Relaxed structures: Pd3Ga7 with In on 4 of 14 Ga sites

The cell and atoms relaxed within their starting symmetry. The learned potential PET-MAD chose the sites of any additives.

The crystal (Ga10In4Pd6), relaxed in r2SCAN:
{"group": "Fmm2", "cell": {"a": 9.107, "b": 12.633, "c": 12.619}, "sites": [["Ga", "8c", 0, 0.121, 0.6287], ["Ga", "8d", 0.1594, 0, 0.1643], ["Ga", "8d", 0.169, 0, 0.8386], ["Ga", "16e", 0.1644, 0.1622, 0.9979], ["In", "8b", 0.25, 0.25, 0.2439], ["In", "8c", 0, 0.1285, 0.3789], ["Pd", "8c", 0, 0.1629, 0.828], ["Pd", "8c", 0, 0.1715, 0.1632], ["Pd", "8d", 0.1594, 0, 0.5087]]}
